Relaxed crystal structures

CdBeO2 (I-42d), relaxed in HSE06:
{"group": "I-42d", "cell": {"a": 4.624, "c": 7.744}, "sites": [["Cd", "4a", 0, 0, 0], ["Be", "4b", 0, 0, 0.5], ["O", "8d", 0.3482, 0.25, 0.125]]}

MgBeO2 (I-42d), relaxed in HSE06:
{"group": "I-42d", "cell": {"a": 4.288, "c": 7.827}, "sites": [["Mg", "4a", 0, 0, 0], ["Be", "4b", 0, 0, 0.5], ["O", "8d", 0.3076, 0.25, 0.125]]}
